Relaxed structures from a DFT study of these cases:
- interstitial Cl in Pd2Al3 (P-3m1)
- off-center Cl on Al's site in Pd2Al3 (P-3m1)
- off-center Cl on Pd's site in Pd2Al3 (P-3m1)

They can include metastable forms and reference structures, such as a clean host or a free molecule. Learned potentials proposed many of the starting structures, and made any amorphous part.

A periodic cell (Al108ClPd72), relaxed in r2SCAN:
181
Lattice="0 0 -15.4877 12.6541 7.3058 -5.1626 0 -14.6116 -5.1626" pbc="T T T"
Cl 12.151 -5.161 -24.276
Al 10.166 -6.307 -23.907
Pd 4.218 -9.741 -21.471
Pd 6.328 -6.086 -21.467
Pd 8.433 -2.429 -21.463
Pd 10.542 1.211 -21.465
Pd 12.65 4.834 -21.481
Pd 10.513 -6.107 -21.4
Al 6.329 -10.956 -20.663
Al 8.43 -7.309 -20.637
Al 6.321 -3.65 -20.642
Al 10.533 -3.653 -20.642
Al 10.54 3.646 -20.647
Pd 4.204 -12.153 -19.835
Pd 6.343 -8.514 -19.842
Pd 8.42 -4.864 -19.824
Pd 10.548 -1.22 -19.839
Pd 12.644 -4.876 -19.733
Al 4.318 -9.683 -18.842
Al 0.01 -9.514 -18.825
Al 2.105 -6.087 -18.832
Al 6.319 -6.081 -18.82
Al 10.518 -6.104 -18.791
Al 4.229 -2.439 -18.83
Al 8.435 -2.436 -18.821
Al 12.646 -2.421 -18.803
Al 6.326 1.219 -18.824
Al 10.549 1.219 -18.824
Al 8.441 4.874 -18.831
Al 12.647 4.877 -18.835
Pd 2.189 -10.913 -17.999
Al 6.347 -8.512 -17.31
Al 2.169 -8.41 -17.277
Al 4.215 -4.867 -17.32
Al 8.431 -4.863 -17.31
Al 12.653 -4.871 -17.257
Al 6.329 -1.216 -17.321
Al 10.544 -1.217 -17.316
Al 8.44 2.441 -17.32
Al 12.649 2.435 -17.318
Al 10.566 6.037 -17.298
Al 0.032 -12.158 -17.014
Pd 2.123 -13.377 -16.312
Pd 0.022 -9.738 -16.312
Pd 4.234 -9.732 -16.281
Pd 2.111 -6.062 -16.293
Pd 6.326 -6.083 -16.298
Pd 10.536 -6.093 -16.291
Pd 4.215 -2.434 -16.301
Pd 8.433 -2.428 -16.304
Pd 12.651 -2.429 -16.291
Pd 2.121 1.198 -16.312
Pd 6.335 1.223 -16.307
Pd 10.541 1.217 -16.303
Pd 8.439 4.871 -16.305
Al -0.001 -7.298 -15.486
Al 4.225 -7.29 -15.469
Al 8.43 -7.309 -15.494
Al 10.541 -3.652 -15.48
Al 2.105 -3.631 -15.469
Al 6.323 -3.648 -15.484
Al 4.235 -0.002 -15.547
Al 8.437 0.001 -15.48
Al 12.652 0.006 -15.488
Al 10.544 3.647 -15.479
Al 12.648 7.296 -15.479
Al 2.13 -10.947 -15.322
Pd 2.109 -8.506 -14.658
Pd 6.327 -8.524 -14.671
Pd 0 -4.873 -14.677
Pd 4.21 -4.857 -14.678
Pd 8.425 -4.869 -14.686
Pd 2.067 -1.18 -14.681
Pd 6.326 -1.215 -14.686
Pd 10.544 -1.216 -14.682
Pd 8.435 2.433 -14.68
Pd 10.542 6.071 -14.661
Al 2.105 -6.07 -13.651
Al 6.302 -6.09 -13.667
Al 10.547 -6.087 -13.689
Al 4.2 -2.416 -13.667
Al 8.433 -2.434 -13.667
Al 2.311 1.113 -13.662
Al 6.326 1.214 -13.67
Al 10.547 1.229 -13.667
Al 8.438 4.86 -13.657
Al 4.227 -9.736 -13.645
Al 6.315 -8.531 -12.155
Al 4.208 -4.859 -12.157
Al 8.373 -4.877 -12.18
Al 6.312 -1.216 -12.166
Al 10.531 -1.174 -12.173
Al 8.438 2.431 -12.157
Al 2.107 -8.522 -12.142
Al 12.65 -4.873 -12.102
Al 2.092 -1.232 -12.149
Al 4.346 2.431 -12.115
Al 10.55 6.08 -12.148
Pd 10.464 -6.135 -11.235
Pd 8.403 -2.421 -11.156
Pd 4.216 -9.743 -11.135
Pd 2.107 -6.088 -11.134
Pd 6.3 -6.086 -11.144
Pd 0.004 -2.441 -11.138
Pd 4.211 -2.435 -11.14
Pd 12.643 -2.415 -11.149
Pd 6.351 1.206 -11.131
Pd 10.544 1.214 -11.139
Pd 8.44 4.867 -11.135
Al 10.515 -3.656 -10.615
Al 8.398 -7.328 -10.42
Al 2.106 -10.96 -10.315
Al 4.211 -7.306 -10.32
Al 2.109 -3.655 -10.324
Al 6.318 -3.654 -10.322
Al 4.225 -0.005 -10.324
Al 8.453 -0.014 -10.307
Al 10.547 3.647 -10.321
Al 6.344 3.651 -10.306
Al 12.652 7.302 -10.318
Pd 0 -12.176 -9.491
Pd 2.108 -8.524 -9.514
Pd 6.323 -8.526 -9.518
Pd 10.552 -8.517 -9.536
Pd 0.003 -4.866 -9.513
Pd 4.21 -4.866 -9.513
Pd 8.445 -4.868 -9.536
Pd 10.557 -1.273 -9.519
Pd 2.108 -1.214 -9.514
Pd 6.324 -1.217 -9.515
Pd 4.234 2.427 -9.495
Pd 8.444 2.422 -9.515
Pd 10.541 6.077 -9.524
Al 2.102 -13.389 -8.497
Al 0.001 -9.749 -8.497
Al 4.214 -9.744 -8.498
Al 2.11 -6.09 -8.499
Al 6.332 -6.086 -8.506
Al -0.001 -2.435 -8.496
Al 4.221 -2.433 -8.499
Al 8.438 -2.445 -8.51
Al 2.117 1.203 -8.478
Al 6.34 1.205 -8.488
Al 10.553 1.192 -8.505
Al 8.422 4.85 -8.504
Al 2.11 -8.521 -6.998
Al 6.333 -8.52 -7
Al 0.003 -4.869 -6.996
Al 4.225 -4.87 -6.995
Al 8.402 -4.827 -6.973
Al 2.109 -1.219 -6.991
Al 6.325 -1.222 -6.993
Al 10.524 -1.225 -6.987
Al 4.218 2.433 -6.979
Al 8.441 2.421 -6.995
Al 12.648 2.421 -7.004
Al 10.508 6.037 -7.017
Pd 2.118 -6.084 -5.981
Pd 0.005 -2.442 -5.979
Pd 4.216 -2.439 -5.978
Pd 2.113 1.212 -5.966
Pd 6.326 1.216 -5.972
Pd 8.425 4.846 -5.981
Al 12.636 7.282 -5.453
Al 2.049 -10.993 -5.265
Al 0.006 -7.29 -5.222
Al 4.222 -7.306 -5.176
Al 2.11 -3.653 -5.155
Al 4.222 -0.005 -5.163
Al 8.434 0.001 -5.162
Al 6.323 3.647 -5.157
Pd 0.002 -4.873 -4.361
Pd 4.215 -4.871 -4.355
Pd 2.11 -1.22 -4.357
Pd 6.332 -1.218 -4.35
Pd 4.217 2.435 -4.352
Pd 8.435 2.426 -4.35
Pd 2.122 -8.548 -4.348
Al 0 -2.438 -3.342
Al 2.14 -1.251 -1.848
Al 4.221 2.434 -1.836

A periodic cell (Al107ClPd72), relaxed in r2SCAN:
180
Lattice="0 0 -15.4877 12.6541 7.3058 -5.1626 0 -14.6116 -5.1626" pbc="T T T"
Al 10.438 -6.026 -23.962
Pd 4.22 -9.743 -21.463
Pd 6.319 -6.09 -21.458
Pd 10.544 -6.088 -21.473
Pd 8.434 -2.428 -21.458
Pd 10.548 1.217 -21.463
Al 8.434 -7.306 -20.65
Al 10.544 -3.651 -20.65
Al 6.325 -3.652 -20.643
Pd 6.325 -8.521 -19.837
Pd 8.441 -4.873 -19.84
Pd 10.542 -1.217 -19.837
Al 0 -9.722 -18.821
Al 4.217 -9.731 -18.82
Al 2.11 -6.086 -18.822
Al 6.328 -6.089 -18.82
Al 10.55 -6.091 -18.825
Al 4.225 -2.439 -18.833
Al 8.437 -2.435 -18.82
Al 6.325 1.216 -18.822
Al 10.535 1.214 -18.82
Al 8.42 4.861 -18.821
Al 0 -12.152 -17.304
Al 2.111 -8.52 -17.316
Al 6.328 -8.523 -17.317
Al 4.22 -4.875 -17.318
Al 8.441 -4.874 -17.317
Al 6.331 -1.217 -17.318
Al 10.545 -1.219 -17.317
Al 8.434 2.432 -17.316
Al 10.524 6.076 -17.304
Pd 0 -9.733 -16.292
Pd 4.22 -9.734 -16.296
Pd 2.106 -6.089 -16.301
Pd 6.331 -6.089 -16.3
Pd 10.545 -6.088 -16.302
Pd 0 -2.506 -16.323
Pd 4.24 -2.448 -16.323
Pd 8.439 -2.438 -16.3
Pd 6.326 1.22 -16.301
Pd 10.54 1.212 -16.296
Pd 2.17 1.253 -16.323
Pd 8.429 4.867 -16.292
Al 2.11 -10.956 -15.488
Al 0 -7.313 -15.488
Al 4.218 -7.301 -15.488
Al 8.437 -7.306 -15.488
Al 2.116 -3.666 -15.489
Al 6.334 -3.657 -15.486
Al 10.546 -3.653 -15.488
Al 4.233 0 -15.489
Al 8.431 -0.002 -15.488
Al 6.333 3.656 -15.488
Al 10.543 3.651 -15.488
Cl 0 0 -14.826
Pd 0 -12.178 -14.678
Pd 2.112 -8.523 -14.675
Pd 6.325 -8.522 -14.677
Pd 0 -4.904 -14.665
Pd 4.224 -4.871 -14.677
Pd 8.442 -4.874 -14.672
Pd 2.206 -1.274 -14.651
Pd 6.33 -1.223 -14.677
Pd 10.543 -1.217 -14.677
Pd 8.437 2.432 -14.675
Pd 4.247 2.452 -14.665
Pd 10.547 6.089 -14.678
Al 0 -9.742 -13.66
Al 4.217 -9.741 -13.658
Al 2.119 -6.092 -13.658
Al 6.329 -6.09 -13.659
Al 10.564 -6.099 -13.659
Al 4.235 -2.445 -13.658
Al 8.439 -2.436 -13.659
Al 6.335 1.211 -13.658
Al 10.545 1.219 -13.658
Al 8.437 4.871 -13.66
Al 0 -2.559 -13.637
Al 2.216 1.279 -13.637
Al 0 -12.177 -12.158
Al 2.109 -8.525 -12.154
Al 6.323 -8.523 -12.156
Al 4.22 -4.874 -12.154
Al 8.432 -4.868 -12.154
Al 6.331 -1.218 -12.154
Al 10.542 -1.214 -12.156
Al 8.437 2.436 -12.154
Al 10.546 6.088 -12.158
Al 0 -4.924 -12.137
Al 2.13 -1.23 -12.141
Al 4.265 2.462 -12.137
Pd 10.484 -6.053 -11.16
Pd 0 -9.741 -11.14
Pd 4.215 -9.744 -11.138
Pd 2.114 -6.094 -11.133
Pd 6.328 -6.086 -11.138
Pd 0 -2.436 -11.148
Pd 4.225 -2.439 -11.129
Pd 8.434 -2.437 -11.138
Pd 2.11 1.218 -11.148
Pd 6.335 1.216 -11.133
Pd 10.546 1.221 -11.138
Pd 8.436 4.87 -11.14
Al 2.108 -10.959 -10.326
Al 0 -7.308 -10.318
Al 4.223 -7.308 -10.325
Al 8.422 -7.305 -10.327
Al 2.111 -3.655 -10.325
Al 6.321 -3.649 -10.326
Al 10.537 -3.641 -10.327
Al 0 0 -10.338
Al 4.22 -0.001 -10.325
Al 8.44 -0.003 -10.325
Al 6.329 3.654 -10.318
Al 10.545 3.654 -10.326
Pd 0 -12.175 -9.525
Pd 2.111 -8.523 -9.514
Pd 6.324 -8.529 -9.515
Pd 0 -4.865 -9.515
Pd 4.217 -4.874 -9.512
Pd 8.407 -4.854 -9.502
Pd 2.108 -1.217 -9.515
Pd 6.329 -1.215 -9.512
Pd 10.548 -1.212 -9.515
Pd 4.213 2.433 -9.515
Pd 8.436 2.433 -9.514
Pd 10.543 6.087 -9.525
Al 0 -9.734 -8.508
Al 4.215 -9.741 -8.497
Al 2.109 -6.087 -8.495
Al 6.319 -6.095 -8.495
Al 0 -2.43 -8.5
Al 4.217 -2.435 -8.497
Al 8.438 -2.425 -8.495
Al 2.104 1.215 -8.5
Al 6.326 1.217 -8.495
Al 10.544 1.22 -8.497
Al 8.43 4.867 -8.508
Al 0 -12.151 -7.001
Al 2.112 -8.52 -6.993
Al 6.323 -8.524 -6.991
Al 0 -4.865 -6.992
Al 4.217 -4.87 -6.992
Al 8.39 -4.844 -6.974
Al 2.109 -1.217 -6.996
Al 6.326 -1.217 -6.992
Al 10.543 -1.214 -6.991
Al 4.213 2.432 -6.992
Al 8.434 2.431 -6.993
Al 10.523 6.076 -7.001
Pd 0 -9.715 -5.998
Pd 2.108 -6.085 -5.975
Pd 0 -2.435 -5.977
Pd 4.218 -2.435 -5.978
Pd 2.109 1.218 -5.977
Pd 6.323 1.217 -5.975
Pd 8.414 4.858 -5.998
Al 2.117 -10.946 -5.164
Al 0 -7.298 -5.16
Al 4.214 -7.309 -5.163
Al 2.109 -3.652 -5.163
Al 0 0 -5.17
Al 4.217 0 -5.163
Al 8.436 0.005 -5.163
Al 6.32 3.649 -5.16
Al 10.538 3.64 -5.164
Pd 2.106 -8.518 -4.352
Pd 4.218 -4.873 -4.352
Pd 2.111 -1.219 -4.362
Pd 6.329 -1.216 -4.352
Pd 8.43 2.435 -4.352
Pd 0 -12.064 -4.326
Pd 0 -4.864 -4.347
Pd 4.212 2.432 -4.347
Pd 10.448 6.032 -4.326
Al 0 -2.413 -3.334
Al 2.09 1.206 -3.334
Al 0 -4.875 -1.829
Al 2.131 -1.23 -1.839
Al 4.222 2.437 -1.829

A periodic cell (Al107ClPd72), relaxed in r2SCAN:
180
Lattice="0 0 -15.4877 12.6541 7.3058 -5.1626 0 -14.6116 -5.1626" pbc="T T T"
Al 10.318 -6.21 -23.988
Cl 11.914 -4.714 -22.978
Pd 4.23 -9.738 -21.47
Pd 6.309 -6.088 -21.455
Pd 8.449 -2.445 -21.46
Pd 10.544 1.22 -21.458
Pd 10.441 -6.162 -21.399
Al 8.415 -7.32 -20.628
Al 6.323 -3.65 -20.643
Al 10.548 3.652 -20.648
Al 10.543 -3.639 -20.462
Pd 6.322 -8.528 -19.835
Pd 8.422 -4.864 -19.823
Pd 10.534 -1.2 -19.823
Al 4.227 -9.742 -18.82
Al 0.022 -9.579 -18.828
Al 2.105 -6.09 -18.819
Al 6.323 -6.089 -18.817
Al 10.55 -6.097 -18.8
Al 4.217 -2.436 -18.823
Al 8.414 -2.42 -18.809
Al 6.33 1.217 -18.825
Al 10.544 1.226 -18.818
Al 8.437 4.87 -18.821
Al 4.205 -12.175 -17.314
Al 2.121 -8.526 -17.309
Al 6.328 -8.525 -17.313
Al 4.214 -4.874 -17.316
Al 8.434 -4.871 -17.311
Al 12.652 -4.869 -17.313
Al 6.325 -1.216 -17.314
Al 10.546 -1.219 -17.312
Al 8.44 2.436 -17.317
Al 10.54 6.051 -17.303
Pd 4.218 -9.742 -16.296
Pd 0.005 -9.627 -16.265
Pd 2.11 -6.091 -16.297
Pd 6.324 -6.089 -16.298
Pd 10.544 -6.09 -16.288
Pd 0.002 -2.442 -16.304
Pd 4.223 -2.44 -16.302
Pd 8.435 -2.435 -16.292
Pd 2.147 1.199 -16.322
Pd 6.337 1.215 -16.304
Pd 10.546 1.218 -16.299
Pd 8.436 4.862 -16.294
Al 0.012 -14.596 -15.466
Al 2.078 -10.976 -15.541
Al 0.006 -7.289 -15.464
Al 4.22 -7.307 -15.484
Al 8.435 -7.307 -15.489
Al 2.111 -3.655 -15.491
Al 6.327 -3.654 -15.484
Al 10.544 -3.653 -15.487
Al 4.229 -0.005 -15.498
Al 8.437 -0.001 -15.485
Al 10.547 3.649 -15.485
Al 6.334 3.652 -15.49
Pd 4.225 -12.169 -14.669
Pd 2.133 -8.518 -14.655
Pd 6.33 -8.524 -14.674
Pd 0.003 -4.864 -14.673
Pd 4.218 -4.868 -14.677
Pd 8.432 -4.871 -14.676
Pd 2.107 -1.223 -14.681
Pd 6.328 -1.219 -14.675
Pd 10.545 -1.216 -14.677
Pd 4.236 2.441 -14.682
Pd 8.437 2.431 -14.674
Pd 12.653 2.432 -14.673
Pd 10.553 6.068 -14.655
Pd -0.001 -12.178 -14.636
Al 0.017 -9.739 -13.653
Al 4.217 -9.747 -13.659
Al 2.113 -6.087 -13.657
Al 6.322 -6.092 -13.66
Al 10.537 -6.094 -13.658
Al 0.009 -2.438 -13.658
Al 4.212 -2.43 -13.658
Al 8.434 -2.433 -13.657
Al 2.17 1.2 -13.66
Al 6.325 1.217 -13.657
Al 10.546 1.22 -13.659
Al 8.437 4.868 -13.656
Al 6.317 -8.529 -12.157
Al 0.001 -4.87 -12.152
Al 4.213 -4.861 -12.155
Al 8.421 -4.87 -12.159
Al 2.096 -1.198 -12.153
Al 6.319 -1.214 -12.155
Al 10.541 -1.203 -12.159
Al 8.429 2.433 -12.153
Al 2.114 -8.522 -12.149
Al 10.544 6.083 -12.147
Pd 2.108 -13.392 -11.14
Pd 0.002 -9.741 -11.132
Pd 4.219 -9.743 -11.136
Pd 2.108 -6.086 -11.137
Pd 6.319 -6.082 -11.139
Pd 10.53 -6.094 -11.134
Pd 0 -2.435 -11.133
Pd 4.215 -2.431 -11.136
Pd 8.424 -2.429 -11.141
Pd 2.154 1.189 -11.127
Pd 6.326 1.216 -11.135
Pd 10.54 1.22 -11.136
Pd 8.434 4.867 -11.136
Al 10.536 -3.646 -10.451
Al 8.413 -7.319 -10.413
Al 2.112 -10.959 -10.325
Al 0.001 -7.306 -10.327
Al 4.219 -7.305 -10.327
Al 2.106 -3.652 -10.327
Al 6.32 -3.649 -10.32
Al 4.214 0.004 -10.321
Al 8.435 0.001 -10.317
Al 6.325 3.652 -10.322
Al 10.544 3.652 -10.321
Pd 0.001 -12.177 -9.521
Pd 2.115 -8.521 -9.516
Pd 6.328 -8.523 -9.515
Pd 4.212 -4.87 -9.516
Pd 8.432 -4.87 -9.515
Pd 2.113 -1.233 -9.504
Pd 6.328 -1.217 -9.511
Pd 10.547 -1.228 -9.516
Pd 8.436 2.437 -9.514
Pd 10.544 6.084 -9.513
Al 0.004 -9.73 -8.499
Al 4.222 -9.741 -8.5
Al 2.107 -6.087 -8.498
Al 6.315 -6.093 -8.5
Al 0.006 -2.44 -8.492
Al 4.221 -2.434 -8.495
Al 8.449 -2.441 -8.497
Al 2.116 1.217 -8.504
Al 6.324 1.217 -8.496
Al 10.546 1.213 -8.496
Al 8.434 4.87 -8.496
Al 0.002 -12.176 -7.037
Al 2.117 -8.519 -6.997
Al 6.334 -8.522 -6.993
Al 0 -4.864 -6.992
Al 4.22 -4.863 -6.993
Al 8.361 -4.866 -6.976
Al 2.109 -1.216 -6.991
Al 6.336 -1.222 -6.991
Al 10.539 -1.206 -6.984
Al 4.218 2.435 -6.993
Al 8.438 2.427 -6.993
Al 10.548 6.081 -6.994
Pd 0.002 -9.715 -5.98
Pd 2.113 -6.079 -5.979
Pd 0 -2.435 -5.971
Pd 4.22 -2.435 -5.974
Pd 6.33 1.216 -5.976
Pd 8.439 4.864 -5.975
Al 2.143 -10.942 -5.191
Al 0.002 -7.286 -5.21
Al 4.219 -7.303 -5.163
Al 2.109 -3.652 -5.161
Al 0.001 -0.002 -5.162
Al 4.218 0.001 -5.171
Al 8.433 -0.002 -5.167
Al 6.33 3.653 -5.163
Pd 0.103 -12.186 -4.555
Pd 2.128 -8.512 -4.36
Pd -0.001 -4.869 -4.351
Pd 2.11 -1.22 -4.356
Pd 4.225 2.437 -4.357
Pd 8.434 2.435 -4.352
Pd 4.212 -4.868 -4.348
Pd 6.325 -1.217 -4.35
Pd 10.553 6.087 -4.349
Al 0.002 -2.437 -3.334
Al 2.123 1.213 -3.344
Al 0 -4.875 -1.829
Al 2.119 -1.224 -1.836
Al 4.23 2.433 -1.837
Al 0.006 -0.016 -0.055

A periodic cell (Al108ClPd71), relaxed in r2SCAN:
180
Lattice="0 0 -15.4877 12.6541 7.3058 -5.1626 0 -14.6116 -5.1626" pbc="T T T"
Al 8.453 -9.726 -23.993
Al 10.296 -6.232 -23.95
Pd 4.249 -9.723 -21.48
Pd 6.328 -6.087 -21.466
Pd 8.428 -2.431 -21.462
Pd 10.544 1.216 -21.466
Pd 10.535 -6.094 -21.45
Al 6.321 -10.96 -20.645
Al 4.214 -7.31 -20.645
Al 8.429 -7.31 -20.64
Al 6.322 -3.654 -20.639
Al 10.531 -3.645 -20.619
Al 8.434 0.005 -20.639
Al 10.547 3.658 -20.645
Pd 4.175 -12.163 -19.845
Pd 6.331 -8.521 -19.841
Pd 8.431 -4.871 -19.833
Pd 10.543 -1.213 -19.833
Cl 0 -12.176 -19.107
Al 4.22 -9.74 -18.834
Al 0 -9.454 -18.787
Al 2.104 -6.111 -18.831
Al 6.322 -6.091 -18.821
Al 10.529 -6.097 -18.799
Al 4.228 -2.445 -18.828
Al 8.435 -2.435 -18.819
Al 6.341 1.214 -18.828
Al 10.545 1.223 -18.821
Al 4.238 -12.138 -17.303
Al 2.152 -8.526 -17.303
Al 6.329 -8.522 -17.319
Al 4.212 -4.88 -17.321
Al 8.433 -4.869 -17.313
Al 6.334 -1.221 -17.321
Al 10.542 -1.215 -17.313
Al 8.441 2.445 -17.321
Al 10.568 6.052 -17.303
Al 0 -12.176 -16.951
Pd 0 -9.73 -16.287
Pd 4.226 -9.737 -16.299
Pd 2.11 -6.09 -16.304
Pd 6.325 -6.087 -16.3
Pd 10.536 -6.093 -16.287
Pd 0 -2.47 -16.317
Pd 4.216 -2.445 -16.302
Pd 8.434 -2.434 -16.302
Pd 2.141 1.199 -16.326
Pd 6.335 1.224 -16.302
Pd 10.543 1.219 -16.3
Pd 8.438 4.871 -16.304
Al 4.239 -0.012 -15.569
Al 2.123 -10.951 -15.456
Al 0 -7.298 -15.478
Al 4.22 -7.301 -15.477
Al 8.43 -7.309 -15.489
Al 6.325 -3.652 -15.485
Al 10.544 -3.652 -15.475
Al 2.107 -3.648 -15.482
Al 8.434 0.002 -15.485
Al 10.542 3.649 -15.477
Pd 2.111 -8.519 -14.671
Pd 6.324 -8.525 -14.676
Pd 0 -4.876 -14.678
Pd 4.213 -4.867 -14.679
Pd 8.429 -4.869 -14.683
Pd 2.076 -1.187 -14.682
Pd 6.324 -1.216 -14.685
Pd 10.541 -1.212 -14.683
Pd 8.431 2.438 -14.679
Pd 10.542 6.084 -14.671
Pd 0 -12.176 -14.543
Al 4.219 -9.74 -13.656
Al 2.109 -6.083 -13.659
Al 6.314 -6.091 -13.665
Al 10.548 -6.087 -13.663
Al 0 -2.437 -13.672
Al 4.201 -2.42 -13.668
Al 8.432 -2.433 -13.665
Al 6.305 1.225 -13.668
Al 10.541 1.231 -13.665
Al 8.432 4.868 -13.659
Al 0 -9.723 -13.636
Al 2.358 1.074 -13.625
Al 2.112 -8.521 -12.15
Al 6.32 -8.527 -12.159
Al 0 -4.873 -12.157
Al 4.213 -4.861 -12.158
Al 8.396 -4.878 -12.172
Al 6.31 -1.208 -12.166
Al 10.532 -1.18 -12.172
Al 8.425 2.434 -12.158
Al 10.545 6.084 -12.15
Al 0 -12.176 -12.083
Al 2.086 -1.254 -12.14
Pd 10.513 -6.107 -11.163
Pd 8.406 -2.418 -11.155
Pd 0 -9.731 -11.125
Pd 4.22 -9.74 -11.139
Pd 2.111 -6.087 -11.138
Pd 6.319 -6.082 -11.14
Pd 0 -2.444 -11.137
Pd 4.216 -2.435 -11.141
Pd 2.119 1.212 -11.125
Pd 6.326 1.219 -11.141
Pd 10.535 1.221 -11.14
Pd 8.436 4.868 -11.138
Al 10.527 -3.642 -10.592
Al 8.415 -7.318 -10.407
Al 2.11 -10.958 -10.312
Al 0 -7.299 -10.326
Al 4.22 -7.304 -10.322
Al 2.112 -3.657 -10.314
Al 6.333 -3.654 -10.32
Al 0 -0.016 -10.294
Al 4.225 -0.004 -10.315
Al 8.44 -0.004 -10.32
Al 6.332 3.652 -10.314
Al 10.544 3.651 -10.322
Pd 0 -12.176 -9.49
Pd 2.113 -8.518 -9.52
Pd 6.33 -8.522 -9.522
Pd 10.578 -8.493 -9.52
Pd 0 -4.868 -9.513
Pd 4.223 -4.868 -9.516
Pd 8.479 -4.857 -9.52
Pd 10.555 -1.262 -9.52
Pd 2.112 -1.222 -9.508
Pd 6.323 -1.215 -9.516
Pd 4.223 2.435 -9.508
Pd 8.437 2.43 -9.516
Pd 10.543 6.082 -9.52
Al 2.106 -13.392 -8.5
Al 0 -9.744 -8.5
Al 4.222 -9.739 -8.503
Al 2.113 -6.075 -8.503
Al 6.349 -6.081 -8.506
Al 0 -2.437 -8.494
Al 4.223 -2.438 -8.496
Al 8.434 -2.434 -8.509
Al 2.125 1.208 -8.474
Al 6.332 1.215 -8.496
Al 10.55 1.195 -8.506
Al 8.426 4.861 -8.503
Al 2.122 -8.485 -7.009
Al 6.344 -8.514 -7.004
Al 0 -4.863 -6.996
Al 4.229 -4.871 -6.996
Al 8.416 -4.832 -6.978
Al 2.109 -1.221 -6.988
Al 6.325 -1.217 -6.994
Al 10.502 -1.22 -6.978
Al 4.221 2.437 -6.988
Al 8.442 2.426 -6.996
Al 10.519 6.058 -7.009
Al 0 -12.176 -6.948
Pd 0 -9.704 -6.001
Pd 2.119 -6.085 -5.977
Pd 0 -2.438 -5.977
Pd 4.218 -2.438 -5.975
Pd 2.118 1.212 -5.962
Pd 6.33 1.219 -5.975
Pd 8.438 4.861 -5.977
Al 2.127 -10.948 -5.429
Al 0 -7.281 -5.244
Al 2.11 -3.655 -5.16
Al 4.224 -0.004 -5.164
Al 6.329 3.653 -5.16
Al 0 -0.001 -5.15
Pd 2.099 -8.567 -4.357
Pd 0 -4.874 -4.36
Pd 4.218 -4.876 -4.353
Pd 2.111 -1.224 -4.357
Pd 6.33 -1.219 -4.351
Pd 4.225 2.437 -4.357
Pd 8.441 2.438 -4.353
Al 0 -2.44 -3.34
Al 0 -4.89 -1.841
Al 2.135 -1.248 -1.847
Al 4.258 2.428 -1.847
Al 0 -0.021 -0.267
